Relaxed structures: Al0.125Ga0.875As0.5625Sb0.4375/In0.125Al0.875P0.75Sb0.25 on GaAs(001)

Each layer is strained to the substrate's lattice, and an alloy is one quasirandom cell.

A superlattice of the two layers (Al24As15Ga20In4P19Sb14), relaxed in r2SCAN:
96
Lattice="7.9917 0 0 0 7.9917 0 0 0 35.2108" pbc="T T T"
Al 0.058 7.964 0.684
Ga 3.937 0.128 0.8
Ga 7.978 4.026 0.833
Ga 4.022 3.894 0.893
As 1.957 0.009 2.223
As 1.982 3.985 2.26
As 6.021 4.012 2.337
Sb 6.023 7.976 2.32
Ga 1.908 1.991 3.665
Ga 2.001 5.996 3.691
Ga 6.108 2.083 3.82
Al 5.981 5.899 3.89
As 0.058 5.98 5.213
As 3.928 5.976 5.232
As 0.069 2.011 5.259
Sb 3.954 2.008 5.265
Ga 0.1 4.007 6.677
Ga 0.082 7.978 6.661
Ga 3.88 4.105 6.785
Ga 3.897 7.875 6.763
As 1.957 4.036 8.245
As 1.96 7.951 8.238
Sb 6.017 4.04 8.262
Sb 6.017 7.942 8.258
Ga 1.993 2.01 9.609
Ga 1.923 5.979 9.736
Ga 5.973 1.992 9.823
Ga 6.111 5.995 9.954
Sb 0.058 1.996 11.334
Sb 3.916 2.014 11.369
As 0.086 5.977 11.355
Sb 3.952 5.981 11.384
Ga 0.034 4.08 12.896
Al 0.125 7.873 12.861
Ga 3.86 0.003 12.99
Ga 3.977 3.995 13.052
As 1.944 4.022 14.431
As 6.056 4.036 14.381
Sb 6.021 7.959 14.411
As 1.942 7.941 14.486
Ga 1.875 2.009 15.825
Ga 6.12 2.103 15.867
Al 6.012 5.881 15.987
Ga 1.966 5.952 15.959
Sb 3.982 2.106 17.323
As 0.014 2.018 17.412
As 3.994 5.853 17.35
As 7.98 5.97 17.449
Al 7.984 0.014 18.844
Al 7.99 3.979 18.893
In 4.006 7.898 18.93
Al 3.991 4.083 19.01
P 6.126 0.021 20.323
P 6.026 3.98 20.313
P 1.956 4.077 20.263
P 1.866 7.917 20.293
Al 6.142 6.015 21.602
Al 6.011 1.975 21.708
Al 1.824 5.991 21.654
In 2.003 2.008 21.768
Sb 4.008 6.021 23.112
P 7.952 6.016 23.11
P 4.133 1.958 23.205
P 7.871 1.98 23.161
Al 7.859 4.003 24.391
Al 7.961 0.004 24.511
Al 4.184 3.871 24.594
Al 4.017 0.11 24.713
P 1.913 0.033 25.949
Sb 1.942 3.981 25.948
P 6.07 0.017 25.976
P 6.108 3.986 25.973
Al 6.171 1.997 27.331
Al 6.155 6.002 27.296
Al 1.821 6.146 27.419
Al 1.804 1.863 27.456
Sb 4.017 2.048 28.825
Sb 4.027 5.948 28.789
P 7.943 1.967 28.911
P 7.937 6.034 28.883
Al 7.964 3.994 30.223
Al 7.939 0.011 30.301
Al 4.018 4.018 30.508
In 4.053 7.973 30.595
P 1.915 4.069 31.627
P 6.076 3.975 31.76
P 1.815 7.932 31.773
P 6.194 0.035 31.927
Al 1.811 5.954 33.058
Al 6.18 5.965 33.112
Al 6.057 2.039 33.246
In 1.946 2.055 33.202
Sb 3.98 5.977 34.53
P 4.08 2.037 34.621
P 0.019 5.944 34.598
P 7.909 2.046 34.718
